Relaxed structures from a DFT study of interstitial Ti at the 30° Shockley partial in Si (Fd-3m)

They can include metastable forms and reference structures, such as a clean host or a free molecule. Learned potentials proposed many of the starting structures, and made any amorphous part.

The defect in the dipole's cell (Si576Ti, charge +2, net moment 2 μB), relaxed in r2SCAN:
577
Lattice="20.5541 -18.8822 0.9265 19.5229 18.8822 -0.7957 0 0 15.3992" pbc="T T T"
Si 11.996 9.024 -0.32
Si 27.567 9.828 -0.264
Si 16.5 5.888 -0.152
Si 25.379 6.677 -0.173
Si 25.363 9.026 -0.183
Si 14.235 9.805 -0.205
Si 14.266 12.173 -0.186
Si 16.55 3.532 -0.085
Si 23.221 3.535 -0.069
Si 23.171 5.887 -0.123
Si 18.725 6.667 -0.123
Si 18.709 9.024 -0.14
Si 20.931 9.807 -0.135
Si 20.941 12.163 -0.107
Si 16.506 12.949 -0.12
Si 23.16 12.95 -0.133
Si 23.194 15.305 -0.068
Si 21.015 2.742 -0.044
Si 16.564 15.308 -0.047
Si 18.805 16.106 -0.021
Si 12.379 -0.411 0.14
Si 18.912 -0.398 0.084
Si 14.552 0.389 0.068
Si 21.117 0.389 0.066
Si 12.422 -2.777 0.265
Si 25.742 -2.754 0.255
Ti 30.4 -1.027 0.305
Si 28.066 -6.677 0.4
Si 10.289 -6.033 0.434
Si 10.284 -3.725 0.435
Si 30.306 -3.548 0.445
Si 30.324 -5.925 0.506
Si 8.049 -6.723 0.555
Si 5.878 -2.773 0.669
Si 32.628 -2.736 0.798
Si 5.952 -0.392 0.846
Si 3.787 0.409 0.938
Si 39.554 -0.409 1.066
Si 37.365 0.404 1.113
Si 32.85 -0.365 1.214
Si 4.065 2.763 1.16
Si 6.333 3.527 1.242
Si 6.376 5.891 1.318
Si 33.13 3.623 1.429
Si 33.137 5.962 1.477
Si 8.626 6.641 1.517
Si 28.701 6.723 1.611
Si 28.69 9.061 1.632
Si 10.877 9.823 1.58
Si 9.186 -0.624 1.715
Si 10.95 2.693 1.679
Si 30.916 2.904 1.661
Si 13.137 5.877 1.679
Si 26.505 5.906 1.74
Si 15.36 9.028 1.734
Si 13.174 3.514 1.761
Si 26.539 3.551 1.791
Si 19.842 5.882 1.811
Si 15.368 6.666 1.757
Si 22.058 6.666 1.803
Si 22.039 9.019 1.787
Si 17.591 9.808 1.782
Si 24.254 9.802 1.751
Si 17.611 12.167 1.809
Si 24.255 12.15 1.774
Si 19.839 12.952 1.826
Si 24.474 0.398 1.948
Si 17.679 2.744 1.863
Si 24.344 2.75 1.855
Si 19.895 3.528 1.87
Si 19.889 15.309 1.897
Si 22.114 16.107 1.88
Si 15.596 -0.4 2.042
Si 22.269 -0.402 1.982
Si 28.719 -0.351 2.04
Si 11.246 0.367 2.036
Si 17.801 0.392 2.006
Si 17.969 -16.11 2.091
Si 20.196 -15.316 2.074
Si 20.242 -12.959 2.148
Si 20.173 -3.536 2.114
Si 15.725 -2.753 2.128
Si 22.391 -2.754 2.122
Si 15.828 -12.151 2.201
Si 22.473 -12.177 2.166
Si 15.823 -9.802 2.228
Si 22.487 -9.817 2.195
Si 18.04 -9.023 2.191
Si 24.721 -9.041 2.244
Si 18.014 -6.671 2.179
Si 24.706 -6.677 2.222
Si 13.571 -5.903 2.242
Si 20.232 -5.89 2.169
Si 13.527 -3.551 2.191
Si 26.895 -3.527 2.211
Si 11.389 -9.061 2.348
Si 26.942 -5.893 2.305
Si 9.17 -2.883 2.327
Si 29.133 -2.708 2.331
Si 30.893 0.655 2.309
Si 29.199 -9.859 2.403
Si 11.376 -6.723 2.37
Si 31.461 -6.677 2.482
Si 6.943 -5.955 2.499
Si 6.961 -3.617 2.544
Si 33.702 -5.905 2.651
Si 33.743 -3.535 2.748
Si 7.255 0.365 2.695
Si 36.013 -2.769 2.805
Si 2.717 -0.407 2.856
Si 0.527 0.401 2.907
Si 36.253 -0.413 3.009
Si 34.079 0.418 3.144
Si 7.478 2.705 3.149
Si 34.201 2.792 3.313
Si 32.032 6.725 3.425
Si 9.748 3.43 3.535
Si 9.753 5.821 3.477
Si 29.792 6.04 3.547
Si 11.996 9.023 3.535
Si 29.793 3.732 3.558
Si 11.989 6.643 3.578
Si 14.231 9.814 3.644
Si 27.583 9.812 3.586
Si 14.318 2.735 3.728
Si 27.647 2.811 3.727
Si 16.495 5.883 3.699
Si 23.182 5.885 3.725
Si 18.721 6.665 3.728
Si 25.391 6.678 3.675
Si 18.708 9.022 3.709
Si 25.369 9.028 3.665
Si 20.931 9.808 3.715
Si 14.256 12.186 3.67
Si 20.947 12.165 3.74
Si 16.497 12.956 3.734
Si 23.169 12.951 3.715
Si 21.025 2.743 3.804
Si 16.543 3.526 3.768
Si 23.231 3.532 3.781
Si 16.546 15.315 3.812
Si 23.216 15.309 3.777
Si 18.786 16.108 3.832
Si 18.955 -0.396 3.921
Si 25.509 -0.403 3.923
Si 14.44 0.386 3.949
Si 21.16 0.391 3.904
Si 21.277 -16.114 3.993
Si 16.892 -15.308 4.041
Si 23.52 -15.322 4.018
Si 19.055 -2.749 4.029
Si 12.226 -0.428 4.046
Si 27.666 0.454 3.953
Si 16.919 -12.951 4.109
Si 23.576 -12.963 4.094
Si 19.14 -12.169 4.082
Si 19.145 -9.813 4.112
Si 21.37 -9.033 4.117
Si 21.348 -6.676 4.103
Si 16.903 -5.89 4.105
Si 23.575 -5.899 4.133
Si 16.847 -3.538 4.053
Si 23.524 -3.543 4.065
Si 12.416 -2.774 4.122
Si 25.748 -2.748 4.111
Si 25.818 -12.19 4.159
Si 12.51 -9.826 4.244
Si 25.842 -9.823 4.182
Si 14.716 -9.025 4.163
Si 14.693 -6.676 4.155
Si 28.083 -9.047 4.3
Si 28.09 -6.666 4.255
Si 10.245 -5.913 4.292
Si 10.225 -3.552 4.298
Si 30.36 -3.463 4.307
Si 8.047 -6.723 4.407
Si 30.328 -5.853 4.356
Si 5.919 -2.792 4.511
Si 6.132 -0.43 4.633
Si 32.632 -2.733 4.667
Si 3.924 0.391 4.74
Si 30.914 0.604 4.771
Si 39.475 -0.406 4.939
Si 32.971 -0.406 5.04
Si 37.274 0.403 5.003
Si 4.084 2.755 4.999
Si 6.347 3.518 5.074
Si 6.385 5.886 5.158
Si 33.131 3.623 5.261
Si 33.14 5.961 5.327
Si 30.932 2.871 5.384
Si 8.631 6.642 5.362
Si 10.874 9.835 5.429
Si 10.923 2.679 5.544
Si 13.128 5.867 5.533
Si 28.698 6.726 5.513
Si 28.69 9.063 5.507
Si 13.159 3.499 5.616
Si 26.499 5.912 5.602
Si 15.361 6.661 5.606
Si 22.061 6.665 5.648
Si 15.357 9.025 5.58
Si 22.038 9.017 5.635
Si 17.59 9.805 5.629
Si 24.253 9.799 5.6
Si 24.251 12.147 5.628
Si 17.684 2.745 5.709
Si 24.34 2.749 5.716
Si 19.899 3.528 5.717
Si 26.532 3.562 5.659
Si 19.845 5.882 5.658
Si 17.613 12.164 5.654
Si 19.842 12.952 5.671
Si 19.894 15.31 5.737
Si 22.122 16.108 5.718
Si 15.633 -0.4 5.847
Si 28.984 -0.371 5.753
Si 17.83 0.393 5.827
Si 24.438 0.396 5.85
Si 20.184 -15.318 5.931
Si 22.244 -0.403 5.861
Si 17.954 -16.113 5.953
Si 20.235 -12.96 6.001
Si 15.829 -12.15 6.049
Si 22.466 -12.175 6.018
Si 22.485 -9.816 6.046
Si 18.04 -9.023 6.043
Si 18.013 -6.671 6.032
Si 20.23 -5.891 6.022
Si 13.533 -3.554 6.04
Si 20.175 -3.537 5.965
Si 15.731 -2.753 5.97
Si 22.392 -2.755 5.973
Si 11.09 0.348 5.986
Si 15.824 -9.802 6.079
Si 24.719 -9.038 6.095
Si 24.71 -6.676 6.072
Si 13.577 -5.906 6.084
Si 26.945 -5.888 6.149
Si 26.912 -3.521 6.07
Si 29.146 -2.706 6.145
Si 11.389 -9.063 6.174
Si 11.379 -6.727 6.171
Si 29.201 -9.858 6.251
Si 31.449 -6.664 6.321
Si 9.144 -2.873 6.304
Si 6.937 -5.959 6.354
Si 6.944 -3.622 6.423
Si 33.693 -5.903 6.516
Si 33.741 -3.537 6.604
Si 2.77 -0.405 6.646
Si 7.091 0.394 6.647
Si 35.999 -2.764 6.673
Si 0.574 0.4 6.708
Si 36.152 -0.401 6.925
Si 9.142 -0.621 6.959
Si 33.95 0.43 7.044
Si 7.449 2.723 7.019
Si 34.162 2.791 7.168
Si 9.746 5.827 7.329
Si 32.031 6.723 7.275
Si 9.733 3.439 7.391
Si 29.849 3.548 7.392
Si 29.834 5.911 7.392
Si 11.984 6.646 7.428
Si 11.995 9.025 7.38
Si 27.568 9.827 7.437
Si 16.501 5.888 7.546
Si 25.38 6.678 7.53
Si 25.363 9.026 7.517
Si 14.234 9.806 7.494
Si 14.264 12.172 7.513
Si 14.332 2.736 7.574
Si 27.659 2.772 7.569
Si 16.551 3.532 7.614
Si 23.223 3.533 7.634
Si 23.172 5.886 7.577
Si 18.725 6.668 7.576
Si 18.708 9.024 7.558
Si 20.931 9.807 7.564
Si 20.941 12.163 7.59
Si 23.16 12.95 7.565
Si 16.504 12.951 7.579
Si 23.193 15.306 7.629
Si 25.629 -0.401 7.746
Si 27.834 0.426 7.676
Si 21.017 2.741 7.656
Si 16.566 15.309 7.652
Si 18.805 16.106 7.678
Si 21.289 -16.116 7.835
Si 12.38 -0.411 7.839
Si 18.916 -0.398 7.784
Si 14.552 0.389 7.768
Si 21.122 0.389 7.768
Si 16.865 -15.312 7.897
Si 23.53 -15.325 7.858
Si 23.58 -12.966 7.936
Si 19.134 -12.172 7.934
Si 16.84 -3.536 7.903
Si 23.527 -3.54 7.915
Si 19.049 -2.75 7.878
Si 16.911 -12.955 7.962
Si 25.823 -12.197 8.003
Si 19.145 -9.815 7.963
Si 25.843 -9.828 8.029
Si 14.709 -9.029 8.014
Si 21.37 -9.033 7.968
Si 14.683 -6.68 8.008
Si 21.352 -6.676 7.952
Si 16.894 -5.89 7.956
Si 23.578 -5.897 7.98
Si 12.422 -2.778 7.965
Si 25.752 -2.75 7.956
Si 12.495 -9.813 8.095
Si 28.082 -9.047 8.147
Si 28.087 -6.667 8.102
Si 10.289 -6.033 8.134
Si 10.284 -3.725 8.135
Si 30.334 -3.454 8.146
Si 30.321 -5.844 8.204
Si 8.049 -6.724 8.255
Si 5.877 -2.773 8.367
Si 32.602 -2.72 8.522
Si 5.949 -0.392 8.542
Si 3.783 0.41 8.631
Si 39.554 -0.408 8.758
Si 37.366 0.402 8.807
Si 4.064 2.763 8.858
Si 6.333 3.528 8.94
Si 32.822 -0.381 8.975
Si 6.376 5.892 9.016
Si 33.119 3.615 9.134
Si 33.137 5.954 9.18
Si 8.626 6.643 9.216
Si 28.701 6.721 9.312
Si 28.69 9.06 9.332
Si 10.875 9.833 9.276
Si 9.184 -0.624 9.414
Si 10.95 2.693 9.378
Si 30.914 2.876 9.362
Si 13.137 5.877 9.378
Si 26.506 5.905 9.442
Si 15.361 9.027 9.432
Si 13.174 3.514 9.461
Si 26.543 3.552 9.494
Si 19.842 5.882 9.511
Si 15.368 6.665 9.456
Si 22.058 6.666 9.502
Si 22.038 9.019 9.486
Si 17.592 9.807 9.48
Si 24.253 9.803 9.451
Si 17.612 12.166 9.506
Si 24.254 12.151 9.473
Si 19.84 12.952 9.525
Si 17.679 2.744 9.563
Si 24.348 2.747 9.559
Si 19.896 3.528 9.57
Si 19.891 15.309 9.594
Si 22.115 16.107 9.579
Si 15.597 -0.4 9.742
Si 22.275 -0.401 9.686
Si 28.837 -0.383 9.675
Si 11.245 0.367 9.736
Si 17.803 0.392 9.705
Si 24.481 0.395 9.652
Si 17.968 -16.113 9.791
Si 20.193 -15.317 9.774
Si 20.241 -12.961 9.847
Si 20.174 -3.536 9.812
Si 15.726 -2.753 9.827
Si 22.391 -2.754 9.817
Si 15.825 -12.153 9.902
Si 22.471 -12.179 9.865
Si 15.823 -9.804 9.928
Si 22.485 -9.821 9.894
Si 18.039 -9.024 9.89
Si 24.718 -9.044 9.942
Si 18.014 -6.672 9.878
Si 24.704 -6.683 9.92
Si 13.571 -5.903 9.941
Si 20.232 -5.89 9.868
Si 13.527 -3.551 9.891
Si 26.898 -3.536 9.918
Si 11.389 -9.061 10.049
Si 26.935 -5.898 9.997
Si 9.169 -2.883 10.026
Si 29.12 -2.712 9.995
Si 30.899 0.61 9.955
Si 29.201 -9.857 10.099
Si 11.376 -6.723 10.07
Si 31.455 -6.666 10.157
Si 6.943 -5.955 10.199
Si 6.96 -3.616 10.243
Si 33.703 -5.912 10.354
Si 33.755 -3.549 10.421
Si 7.252 0.365 10.393
Si 36.02 -2.774 10.508
Si 2.721 -0.407 10.552
Si 0.532 0.401 10.601
Si 36.299 -0.42 10.723
Si 34.139 0.39 10.811
Si 7.477 2.704 10.848
Si 34.208 2.769 11.004
Si 32.032 6.724 11.124
Si 9.748 3.43 11.235
Si 29.798 3.725 11.249
Si 9.753 5.821 11.175
Si 29.793 6.033 11.247
Si 11.996 9.024 11.227
Si 11.988 6.643 11.276
Si 14.234 9.807 11.345
Si 27.583 9.813 11.285
Si 14.318 2.735 11.427
Si 27.656 2.794 11.425
Si 16.495 5.883 11.398
Si 23.181 5.886 11.425
Si 18.721 6.665 11.427
Si 25.39 6.68 11.373
Si 18.708 9.022 11.408
Si 25.368 9.029 11.365
Si 20.931 9.808 11.414
Si 14.261 12.175 11.363
Si 20.947 12.165 11.439
Si 16.501 12.95 11.434
Si 23.168 12.952 11.414
Si 21.025 2.743 11.504
Si 16.543 3.526 11.467
Si 23.232 3.532 11.479
Si 16.557 15.308 11.505
Si 23.216 15.309 11.477
Si 18.794 16.106 11.533
Si 18.955 -0.396 11.622
Si 25.527 -0.401 11.631
Si 14.439 0.386 11.648
Si 21.16 0.391 11.604
Si 27.692 0.429 11.554
Si 21.278 -16.115 11.691
Si 16.89 -15.309 11.74
Si 23.52 -15.322 11.717
Si 19.055 -2.749 11.727
Si 12.226 -0.428 11.745
Si 16.921 -12.953 11.808
Si 23.576 -12.963 11.792
Si 19.14 -12.17 11.782
Si 19.145 -9.814 11.812
Si 21.369 -9.034 11.816
Si 21.346 -6.678 11.802
Si 16.903 -5.89 11.804
Si 23.572 -5.901 11.829
Si 16.847 -3.538 11.752
Si 23.514 -3.546 11.765
Si 12.415 -2.774 11.821
Si 25.733 -2.749 11.797
Si 25.819 -12.191 11.858
Si 12.511 -9.827 11.944
Si 25.842 -9.824 11.88
Si 14.716 -9.025 11.863
Si 14.693 -6.676 11.854
Si 28.09 -6.668 11.945
Si 28.083 -9.048 11.996
Si 10.245 -5.912 11.991
Si 30.328 -5.851 12.041
Si 10.224 -3.551 11.998
Si 30.362 -3.46 11.965
Si 8.046 -6.723 12.106
Si 5.918 -2.792 12.211
Si 32.641 -2.739 12.34
Si 6.131 -0.43 12.333
Si 3.923 0.391 12.441
Si 30.971 0.615 12.423
Si 39.505 -0.409 12.645
Si 33.015 -0.414 12.711
Si 37.317 0.402 12.699
Si 4.084 2.755 12.699
Si 6.347 3.517 12.774
Si 33.139 3.617 12.949
Si 6.385 5.885 12.857
Si 33.143 5.956 13.023
Si 30.938 2.869 13.079
Si 8.631 6.64 13.061
Si 10.876 9.828 13.126
Si 10.922 2.679 13.243
Si 13.128 5.866 13.232
Si 28.697 6.726 13.208
Si 28.69 9.064 13.206
Si 13.158 3.499 13.315
Si 26.533 3.56 13.343
Si 26.499 5.912 13.298
Si 15.361 6.658 13.308
Si 22.06 6.666 13.347
Si 15.358 9.022 13.281
Si 22.038 9.018 13.335
Si 17.591 9.803 13.33
Si 24.252 9.8 13.3
Si 24.251 12.148 13.328
Si 29.009 -0.371 13.407
Si 17.683 2.745 13.409
Si 24.341 2.75 13.416
Si 19.898 3.529 13.416
Si 19.844 5.883 13.358
Si 17.615 12.162 13.354
Si 19.844 12.951 13.372
Si 19.897 15.308 13.439
Si 22.124 16.108 13.421
Si 15.631 -0.4 13.546
Si 17.827 0.394 13.526
Si 24.438 0.397 13.54
Si 17.962 -16.112 13.648
Si 20.189 -15.316 13.631
Si 22.243 -0.403 13.562
Si 20.238 -12.959 13.7
Si 15.83 -12.151 13.746
Si 22.468 -12.175 13.717
Si 22.484 -9.816 13.745
Si 18.04 -9.024 13.742
Si 18.012 -6.671 13.732
Si 20.229 -5.891 13.721
Si 13.533 -3.554 13.74
Si 20.17 -3.538 13.666
Si 15.73 -2.753 13.669
Si 22.386 -2.755 13.671
Si 11.09 0.348 13.686
Si 15.824 -9.802 13.778
Si 24.719 -9.041 13.792
Si 24.705 -6.678 13.769
Si 13.576 -5.906 13.784
Si 26.942 -5.896 13.839
Si 26.875 -3.53 13.762
Si 29.113 -2.737 13.789
Si 29.201 -9.859 13.946
Si 11.389 -9.063 13.872
Si 11.379 -6.726 13.871
Si 31.459 -6.67 13.995
Si 9.144 -2.873 14.004
Si 6.937 -5.958 14.053
Si 6.944 -3.621 14.123
Si 33.702 -5.913 14.211
Si 33.751 -3.545 14.269
Si 7.09 0.393 14.348
Si 36.011 -2.769 14.366
Si 2.777 -0.405 14.353
Si 0.584 0.4 14.417
Si 36.196 -0.408 14.614
Si 9.141 -0.621 14.659
Si 34.003 0.431 14.696
Si 7.448 2.723 14.719
Si 34.17 2.794 14.86
Si 9.746 5.827 15.029
Si 32.033 6.725 14.968
Si 9.733 3.439 15.091
Si 29.859 3.553 15.08
Si 29.835 5.917 15.089
Si 11.985 6.644 15.127
Si 14.331 2.736 15.273
Si 27.665 2.79 15.259
Si 25.618 -0.41 15.44
Si 27.817 0.443 15.358
Si 21.292 -16.115 15.535
Si 16.873 -15.31 15.593
Si 23.532 -15.325 15.559
Si 23.581 -12.965 15.636
Si 19.136 -12.171 15.633
Si 16.839 -3.536 15.604
Si 23.516 -3.542 15.615
Si 19.047 -2.75 15.579
Si 16.913 -12.953 15.659
Si 25.824 -12.199 15.703
Si 19.146 -9.814 15.662
Si 25.84 -9.83 15.728
Si 14.709 -9.029 15.713
Si 21.371 -9.033 15.667
Si 14.682 -6.68 15.707
Si 21.351 -6.676 15.652
Si 16.893 -5.89 15.656
Si 23.578 -5.898 15.68
Si 12.495 -9.811 15.793
Si 28.081 -9.058 15.846
